Relaxed structures: Si0.09375Ge0.90625/Si0.78125Ge0.21875 on Si0.75Ge0.25(001)

Each layer is strained to the substrate's lattice, and an alloy is one quasirandom cell.

A superlattice of the two layers (Ge51Si45), relaxed in r2SCAN:
96
Lattice="7.7584 0 0 0 7.7584 0 0 0 33.5878" pbc="T T T"
Si 0.015 0.01 0.723
Ge 3.863 0.008 0.704
Ge 3.89 3.871 0.68
Ge 7.747 3.869 0.687
Si 1.919 0.002 2.098
Ge 5.841 0.034 2.133
Ge 1.941 3.879 2.115
Ge 5.817 3.844 2.152
Ge 1.938 1.91 3.527
Ge 1.937 5.85 3.526
Si 5.82 1.934 3.565
Ge 5.82 5.822 3.552
Ge 3.898 1.933 4.967
Ge 7.739 1.936 4.968
Ge 0.005 5.822 4.988
Ge 3.873 5.826 4.985
Ge 3.881 0.004 6.43
Ge 7.756 0.004 6.429
Ge 0.002 3.875 6.423
Ge 3.877 3.875 6.426
Ge 1.939 0.004 7.871
Ge 5.819 0 7.874
Ge 1.935 3.875 7.876
Ge 5.823 3.879 7.88
Ge 1.936 1.936 9.322
Ge 5.824 1.932 9.326
Ge 1.936 5.822 9.321
Ge 5.824 5.826 9.326
Ge 0.004 1.911 10.781
Ge 3.876 1.935 10.761
Ge 0.001 5.848 10.785
Ge 3.88 5.824 10.765
Si 0.022 0.003 12.209
Ge 3.857 0.003 12.222
Ge 3.883 3.876 12.2
Ge 7.755 3.877 12.199
Si 1.907 0.001 13.602
Ge 5.854 0.024 13.621
Ge 1.939 3.88 13.635
Ge 5.819 3.854 13.654
Ge 1.929 1.903 15.038
Si 5.829 1.929 15.048
Ge 1.928 5.857 15.038
Ge 5.828 5.827 15.061
Ge 3.909 1.901 16.45
Ge 7.728 1.937 16.484
Ge 0.003 5.82 16.517
Ge 3.874 5.858 16.483
Si 3.89 0.011 17.899
Si 7.747 0.009 17.891
Ge 3.882 3.87 17.882
Si 7.755 3.87 17.897
Si 1.934 0.031 19.211
Si 1.918 3.849 19.247
Si 5.824 0 19.255
Si 5.84 3.88 19.269
Si 1.933 1.927 20.601
Si 5.826 1.936 20.609
Ge 1.935 5.832 20.596
Si 5.824 5.824 20.617
Si 3.876 1.912 21.939
Si 0.004 1.933 21.964
Si 3.897 5.847 21.972
Si 7.742 5.826 21.987
Si 3.882 0.012 23.336
Si 7.756 0.006 23.329
Si 0.023 3.875 23.309
Ge 3.855 3.869 23.316
Si 1.932 0.02 24.679
Si 5.827 0.025 24.683
Si 1.91 3.859 24.704
Ge 5.849 3.856 24.71
Si 1.906 1.933 26.054
Si 5.851 1.907 26.076
Ge 1.932 5.825 26.079
Ge 5.826 5.855 26.103
Si 0.001 1.929 27.449
Ge 3.877 1.911 27.422
Si 0.005 5.827 27.498
Si 3.874 5.843 27.474
Si 0.004 0.01 28.827
Ge 3.884 3.892 28.848
Si 7.753 3.868 28.815
Si 3.875 7.745 28.84
Si 1.936 0.022 30.173
Si 5.823 0.001 30.178
Si 1.904 3.855 30.191
Si 5.855 3.876 30.218
Si 1.931 1.932 31.545
Si 5.828 1.924 31.548
Si 5.834 5.833 31.549
Ge 1.926 5.824 31.558
Si 0.002 1.903 32.907
Si 3.878 1.934 32.875
Si 3.908 5.824 32.901
Si 7.73 5.854 32.944
